Relaxed crystal structures

NiAu8Sc7S16 (C2/m), relaxed in r2SCANh:
{"group": "C2/m", "cell": {"a": 13.088, "b": 7.472, "c": 15.043, "beta": 105.35}, "sites": [["Ni", "2a", 0, 0, 0], ["Au", "4i", 0.2452, 0, 0.2488], ["Au", "4i", 0.2511, 0, 0.7505], ["Au", "8j", 0.0071, 0.2235, 0.2457], ["Sc", "2b", 0, 0.5, 0], ["Sc", "2c", 0, 0, 0.5], ["Sc", "2d", 0, 0.5, 0.5], ["Sc", "4e", 0.25, 0.25, 0], ["Sc", "4f", 0.25, 0.25, 0.5], ["S", "4i", 0.1928, 0, 0.0921], ["S", "4i", 0.1944, 0, 0.5938], ["S", "4i", 0.3058, 0, 0.4062], ["S", "4i", 0.3065, 0, 0.9074], ["S", "8j", 0.0493, 0.2282, 0.9118], ["S", "8j", 0.0548, 0.2494, 0.404]]}

Au8Sc7AlS16 (R-3m), no spin, relaxed in r2SCANh:
{"group": "R-3m", "cell": {"a": 7.535, "c": 43.606}, "sites": [["Au", "6c", 0, 0, 0.2499], ["Au", "18h", 0.1586, 0.8414, 0.5826], ["Sc", "3a", 0, 0, 0], ["Sc", "9d", 0.5, 0, 0.5], ["Sc", "9e", 0.5, 0, 0], ["Al", "3b", 0, 0, 0.5], ["S", "6c", 0, 0, 0.1976], ["S", "6c", 0, 0, 0.3021], ["S", "18h", 0.1578, 0.8422, 0.5301], ["S", "18h", 0.1666, 0.8334, 0.6351]]}

Au8Sc7NbS16 (C2/m), relaxed in r2SCANh:
{"group": "C2/m", "cell": {"a": 13.106, "b": 7.546, "c": 15.183, "beta": 105.74}, "sites": [["Au", "4i", 0.2483, 0, 0.7498], ["Au", "4i", 0.2522, 0, 0.25], ["Au", "8j", 0.0041, 0.251, 0.75], ["Sc", "2a", 0, 0, 0], ["Sc", "2b", 0, 0.5, 0], ["Sc", "2c", 0, 0, 0.5], ["Sc", "4e", 0.25, 0.25, 0], ["Sc", "4f", 0.25, 0.25, 0.5], ["Nb", "2d", 0, 0.5, 0.5], ["S", "4i", 0.1951, 0, 0.5931], ["S", "4i", 0.1959, 0, 0.0935], ["S", "4i", 0.3041, 0, 0.9062], ["S", "4i", 0.3045, 0, 0.4064], ["S", "8j", 0.0527, 0.2552, 0.4063], ["S", "8j", 0.0544, 0.25, 0.9067]]}

PdAu8Sc7S16 (C2/m), relaxed in r2SCANh:
{"group": "C2/m", "cell": {"a": 13.142, "b": 7.52, "c": 15.094, "beta": 105.7}, "sites": [["Pd", "2a", 0, 0, 0], ["Au", "4i", 0.2465, 0, 0.2502], ["Au", "4i", 0.2509, 0, 0.7505], ["Au", "8j", 0.0059, 0.2262, 0.2471], ["Sc", "2b", 0, 0.5, 0], ["Sc", "2c", 0, 0, 0.5], ["Sc", "2d", 0, 0.5, 0.5], ["Sc", "4e", 0.25, 0.25, 0], ["Sc", "4f", 0.25, 0.25, 0.5], ["S", "4i", 0.1952, 0, 0.5937], ["S", "4i", 0.1985, 0, 0.094], ["S", "4i", 0.3053, 0, 0.4072], ["S", "4i", 0.3056, 0, 0.9076], ["S", "8j", 0.0504, 0.2349, 0.9101], ["S", "8j", 0.0543, 0.2492, 0.405]]}

Au8Sc7NbS16 (C2/m), relaxed in r2SCAN:
{"group": "C2/m", "cell": {"a": 13.037, "b": 7.51, "c": 15.25, "beta": 105.77}, "sites": [["Au", "4i", 0.2473, 0, 0.7497], ["Au", "4i", 0.2539, 0, 0.25], ["Au", "8j", 0.0057, 0.2516, 0.75], ["Sc", "2a", 0, 0, 0], ["Sc", "2b", 0, 0.5, 0], ["Sc", "2c", 0, 0, 0.5], ["Sc", "4e", 0.25, 0.25, 0], ["Sc", "4f", 0.25, 0.25, 0.5], ["Nb", "2d", 0, 0.5, 0.5], ["S", "4i", 0.1957, 0, 0.5936], ["S", "4i", 0.1966, 0, 0.094], ["S", "4i", 0.3034, 0, 0.9056], ["S", "4i", 0.3044, 0, 0.4059], ["S", "8j", 0.0518, 0.2558, 0.4058], ["S", "8j", 0.0539, 0.2499, 0.9062]]}

MnAu8Sc7S16 (C2/m), relaxed in r2SCANh:
{"group": "C2/m", "cell": {"a": 13.182, "b": 7.505, "c": 15.081, "beta": 105.37}, "sites": [["Mn", "2a", 0, 0, 0], ["Au", "4i", 0.251, 0, 0.7503], ["Au", "4i", 0.2533, 0, 0.2505], ["Au", "8j", 0.0042, 0.2315, 0.2474], ["Sc", "2b", 0, 0.5, 0], ["Sc", "2c", 0, 0, 0.5], ["Sc", "2d", 0, 0.5, 0.5], ["Sc", "4e", 0.25, 0.25, 0], ["Sc", "4f", 0.25, 0.25, 0.5], ["S", "4i", 0.1942, 0, 0.5935], ["S", "4i", 0.1995, 0, 0.0942], ["S", "4i", 0.3065, 0, 0.4075], ["S", "4i", 0.3066, 0, 0.9071], ["S", "8j", 0.051, 0.2353, 0.9099], ["S", "8j", 0.0552, 0.2493, 0.4051]]}

Au8Sc7CrS16 (R-3m), relaxed in r2SCANh:
{"group": "R-3m", "cell": {"a": 7.525, "c": 43.634}, "sites": [["Au", "6c", 0, 0, 0.2498], ["Au", "18h", 0.1567, 0.8433, 0.5826], ["Sc", "3a", 0, 0, 0], ["Sc", "9d", 0.5, 0, 0.5], ["Sc", "9e", 0.5, 0, 0], ["Cr", "3b", 0, 0, 0.5], ["S", "6c", 0, 0, 0.1976], ["S", "6c", 0, 0, 0.3021], ["S", "18h", 0.1585, 0.8415, 0.5302], ["S", "18h", 0.1666, 0.8334, 0.6351]]}

Au8Sc7VS16 (C2/m), relaxed in r2SCANh:
{"group": "C2/m", "cell": {"a": 13.045, "b": 7.52, "c": 15.166, "beta": 106.08}, "sites": [["Au", "4i", 0.2492, 0, 0.7496], ["Au", "4i", 0.2567, 0, 0.2514], ["Au", "8j", 0.0045, 0.26, 0.7483], ["Sc", "2a", 0, 0, 0], ["Sc", "2b", 0, 0.5, 0], ["Sc", "2c", 0, 0, 0.5], ["Sc", "4e", 0.25, 0.25, 0], ["Sc", "4f", 0.25, 0.25, 0.5], ["V", "2d", 0, 0.5, 0.5], ["S", "4i", 0.1963, 0, 0.5929], ["S", "4i", 0.197, 0, 0.0943], ["S", "4i", 0.3032, 0, 0.9062], ["S", "4i", 0.309, 0, 0.4083], ["S", "8j", 0.0501, 0.2615, 0.4086], ["S", "8j", 0.0531, 0.2501, 0.9056]]}

Au8Sc7RhS16 (R-3m), relaxed in r2SCANh:
{"group": "R-3m", "cell": {"a": 7.505, "c": 43.596}, "sites": [["Au", "6c", 0, 0, 0.2497], ["Au", "18h", 0.1504, 0.8496, 0.5824], ["Sc", "3a", 0, 0, 0], ["Sc", "9d", 0.5, 0, 0.5], ["Sc", "9e", 0.5, 0, 0], ["Rh", "3b", 0, 0, 0.5], ["S", "6c", 0, 0, 0.1974], ["S", "6c", 0, 0, 0.302], ["S", "18h", 0.1559, 0.8441, 0.53], ["S", "18h", 0.1664, 0.8336, 0.635]]}

MnAuO2 (C2/m), relaxed in r2SCANh:
{"group": "C2/m", "cell": {"a": 5.646, "b": 2.908, "c": 6.269, "beta": 103.18}, "sites": [["Mn", "2a", 0, 0, 0], ["Au", "2d", 0, 0.5, 0.5], ["O", "4i", 0.4041, 0, 0.1638]]}
